Relaxed surfaces of Ti3NbGe2C2 (P3m1)

Miller indices refer to the conventional cell with roughly a = 3.1 Å, c = 13.0 Å. A slab's termination, or an adsorbate's site, needn't be the most stable one. Unless it was free, the lattice is the bulk crystal's, which may come from another functional.

A (10-10) slab with OH added as an adsorbate (12 C, 12 Ge, 1 H, 6 Nb, 1 O and 18 Ti atoms), relaxed in r2SCAN with the first 32 atoms held:
50
Lattice="6.2065 0 0 0 12.9776 0 0 0 23.7383" pbc="T T F"
Ge 0 8.48 6.153
Ge 3.103 8.48 6.153
Nb 1.552 10.549 7.15
Nb 4.655 10.549 7.15
Ti 1.552 6.453 7.15
Ti 4.655 6.453 7.15
C 0 11.879 7.826
C 3.103 11.879 7.826
C 0 5.248 7.876
C 3.103 5.248 7.876
Ti 1.552 4.15 8.845
Ti 4.655 4.15 8.845
Ge 1.552 8.474 8.773
Ge 4.655 8.474 8.773
Ti 1.552 12.939 8.802
Ti 4.655 12.939 8.802
Ge 0 2.066 9.723
Ge 3.103 2.066 9.723
Ti 0 6.423 9.723
Ti 3.103 6.423 9.723
Nb 0 10.585 9.723
Nb 3.103 10.585 9.723
C 1.552 5.269 10.619
C 4.655 5.269 10.619
C 1.552 11.86 10.619
C 4.655 11.86 10.619
Ti 0 0.007 11.515
Ti 3.103 0.007 11.515
Ti 0 4.124 11.515
Ti 3.103 4.124 11.515
Ge 0 8.47 11.515
Ge 3.103 8.47 11.515
Ge 4.656 2.08 12.374
Ti 1.551 6.412 12.357
Ti 4.656 6.4 12.392
Nb 1.552 10.611 12.393
Nb 4.655 10.626 12.405
Ge 1.551 2.114 12.589
C 3.125 5.313 13.331
C 6.186 5.311 13.325
C 3.118 11.775 13.373
C 6.193 11.775 13.373
Ti 4.657 0.08 14.04
Ti 4.661 4.068 14.034
Ti 1.553 12.924 14.087
Ti 1.564 4.441 14.444
Ge 0.211 2.076 14.982
Ge 2.899 2.076 14.975
O 1.581 5.3 16.041
H 1.976 6.08 16.429

A (10-10) slab with OH added as an adsorbate (12 C, 12 Ge, 1 H, 6 Nb, 1 O and 18 Ti atoms), relaxed in r2SCAN with the first 32 atoms held:
50
Lattice="6.2065 0 0 0 12.9776 0 0 0 23.7383" pbc="T T F"
Ge 0 2.061 6.235
Ge 3.103 2.061 6.235
Ti 1.552 0.006 7.159
Ti 4.655 0.006 7.159
Ti 1.552 4.11 7.168
Ti 4.655 4.11 7.168
C 0 5.312 7.884
C 3.103 5.312 7.884
C 0 11.769 7.854
C 3.103 11.769 7.854
Ge 1.552 2.062 8.779
Ge 4.655 2.062 8.779
Ti 1.552 6.402 8.849
Ti 4.655 6.402 8.849
Nb 1.552 10.624 8.836
Nb 4.655 10.624 8.836
Ti 0 0.007 9.723
Ti 3.103 0.007 9.723
Ti 0 4.124 9.723
Ti 3.103 4.124 9.723
Ge 0 8.47 9.723
Ge 3.103 8.47 9.723
C 1.552 5.269 10.619
C 4.655 5.269 10.619
C 1.552 11.86 10.619
C 4.655 11.86 10.619
Ge 0 2.066 11.515
Ge 3.103 2.066 11.515
Ti 0 6.423 11.515
Ti 3.103 6.423 11.515
Nb 0 10.585 11.515
Nb 3.103 10.585 11.515
Ti 1.552 4.137 12.376
Ti 4.655 4.16 12.409
Ge 4.655 8.484 12.36
Ti 1.551 12.94 12.403
Ti 4.655 12.94 12.426
Ge 1.552 8.527 12.6
C 3.118 5.248 13.361
C 6.192 5.247 13.361
C 3.111 11.886 13.378
C 6.198 11.886 13.378
Ti 4.655 6.534 14.043
Nb 4.654 10.481 14.011
Ti 1.552 6.372 14.085
Nb 1.551 10.902 14.464
Ge 0.228 8.508 15.054
Ge 2.873 8.508 15.055
O 1.549 11.796 16.141
H 1.54 12.712 16.421

A (10-10) slab with OH added as an adsorbate (12 C, 12 Ge, 1 H, 6 Nb, 1 O and 18 Ti atoms), relaxed in r2SCAN with the first 32 atoms held:
50
Lattice="6.2065 0 0 0 12.9776 0 0 0 23.7383" pbc="T T F"
Ge 0 2.061 6.235
Ge 3.103 2.061 6.235
Ti 1.552 0.006 7.159
Ti 4.655 0.006 7.159
Ti 1.552 4.11 7.168
Ti 4.655 4.11 7.168
C 0 5.312 7.884
C 3.103 5.312 7.884
C 0 11.769 7.854
C 3.103 11.769 7.854
Ge 1.552 2.062 8.779
Ge 4.655 2.062 8.779
Ti 1.552 6.402 8.849
Ti 4.655 6.402 8.849
Nb 1.552 10.624 8.836
Nb 4.655 10.624 8.836
Ti 0 0.007 9.723
Ti 3.103 0.007 9.723
Ti 0 4.124 9.723
Ti 3.103 4.124 9.723
Ge 0 8.47 9.723
Ge 3.103 8.47 9.723
C 1.552 5.269 10.619
C 4.655 5.269 10.619
C 1.552 11.86 10.619
C 4.655 11.86 10.619
Ge 0 2.066 11.515
Ge 3.103 2.066 11.515
Ti 0 6.423 11.515
Ti 3.103 6.423 11.515
Nb 0 10.585 11.515
Nb 3.103 10.585 11.515
Ti 1.551 4.134 12.359
Ti 4.656 4.149 12.394
Ge 4.656 8.453 12.412
Ti 4.655 12.939 12.436
Ti 1.552 12.955 12.422
Ge 1.55 8.428 12.586
C 3.12 5.229 13.338
C 6.19 5.231 13.334
C 3.117 11.895 13.402
C 6.194 11.895 13.402
Ti 4.658 6.478 14.056
Nb 4.656 10.496 14.055
Nb 1.552 10.622 14.094
Ti 1.557 6.117 14.436
Ge 0.178 8.47 15.044
Ge 2.93 8.47 15.041
O 1.562 5.273 16.039
H 1.729 4.402 16.395

A (10-10) slab (12 C, 12 Ge, 6 Nb and 18 Ti atoms), relaxed in r2SCAN with the first 32 atoms held:
48
Lattice="6.2065 0 0 0 12.9776 0 0 0 23.7383" pbc="T T F"
Ge 0 8.48 6.153
Ge 3.103 8.48 6.153
Nb 1.552 10.549 7.15
Nb 4.655 10.549 7.15
Ti 1.552 6.453 7.15
Ti 4.655 6.453 7.15
C 0 11.879 7.826
C 3.103 11.879 7.826
C 0 5.248 7.876
C 3.103 5.248 7.876
Ti 1.552 4.15 8.845
Ti 4.655 4.15 8.845
Ge 1.552 8.474 8.773
Ge 4.655 8.474 8.773
Ti 1.552 12.939 8.802
Ti 4.655 12.939 8.802
Ge 0 2.066 9.723
Ge 3.103 2.066 9.723
Ti 0 6.423 9.723
Ti 3.103 6.423 9.723
Nb 0 10.585 9.723
Nb 3.103 10.585 9.723
C 1.552 5.269 10.619
C 4.655 5.269 10.619
C 1.552 11.86 10.619
C 4.655 11.86 10.619
Ti 0 0.007 11.515
Ti 3.103 0.007 11.515
Ti 0 4.124 11.515
Ti 3.103 4.124 11.515
Ge 0 8.47 11.515
Ge 3.103 8.47 11.515
Ge 4.655 2.059 12.4
Ti 1.552 6.407 12.376
Ti 4.655 6.394 12.399
Nb 1.552 10.617 12.4
Nb 4.655 10.634 12.409
Ge 1.551 2.068 12.535
C 3.111 5.31 13.354
C 6.199 5.31 13.354
C 3.113 11.772 13.385
C 6.197 11.772 13.385
Ti 4.655 4.048 14.041
Ti 4.655 0.066 14.06
Ti 1.552 4.174 14.1
Ti 1.552 12.93 14.101
Ge 0.15 2.063 15.031
Ge 2.955 2.063 15.031

A (10-10) slab with OH added as an adsorbate (12 C, 12 Ge, 1 H, 6 Nb, 1 O and 18 Ti atoms), relaxed in HSE06+D4 with the first 32 atoms held:
50
Lattice="6.2065 0 0 0 12.9776 0 0 0 23.7383" pbc="T T F"
Ge 0 8.48 6.153
Ge 3.103 8.48 6.153
Nb 1.552 10.549 7.15
Nb 4.655 10.549 7.15
Ti 1.552 6.453 7.15
Ti 4.655 6.453 7.15
C 0 11.879 7.826
C 3.103 11.879 7.826
C 0 5.248 7.876
C 3.103 5.248 7.876
Ti 1.552 4.15 8.845
Ti 4.655 4.15 8.845
Ge 1.552 8.474 8.773
Ge 4.655 8.474 8.773
Ti 1.552 12.939 8.802
Ti 4.655 12.939 8.802
Ge 0 2.066 9.723
Ge 3.103 2.066 9.723
Ti 0 6.423 9.723
Ti 3.103 6.423 9.723
Nb 0 10.585 9.723
Nb 3.103 10.585 9.723
C 1.552 5.269 10.619
C 4.655 5.269 10.619
C 1.552 11.86 10.619
C 4.655 11.86 10.619
Ti 0 0.007 11.515
Ti 3.103 0.007 11.515
Ti 0 4.124 11.515
Ti 3.103 4.124 11.515
Ge 0 8.47 11.515
Ge 3.103 8.47 11.515
Ge 4.656 2.088 12.35
Ti 1.551 6.407 12.337
Ti 4.656 6.398 12.365
Nb 1.552 10.61 12.368
Nb 4.655 10.619 12.375
Ge 1.553 2.102 12.453
C 3.122 5.318 13.296
C 6.187 5.316 13.291
C 3.116 11.761 13.338
C 6.194 11.761 13.337
Ti 4.655 0.038 13.975
Ti 4.659 4.102 13.986
Ti 1.551 12.945 13.992
Ti 1.561 4.409 14.372
Ge 0.137 2.064 14.819
Ge 2.968 2.063 14.817
O 1.57 5.196 15.984
H 1.901 5.934 16.487
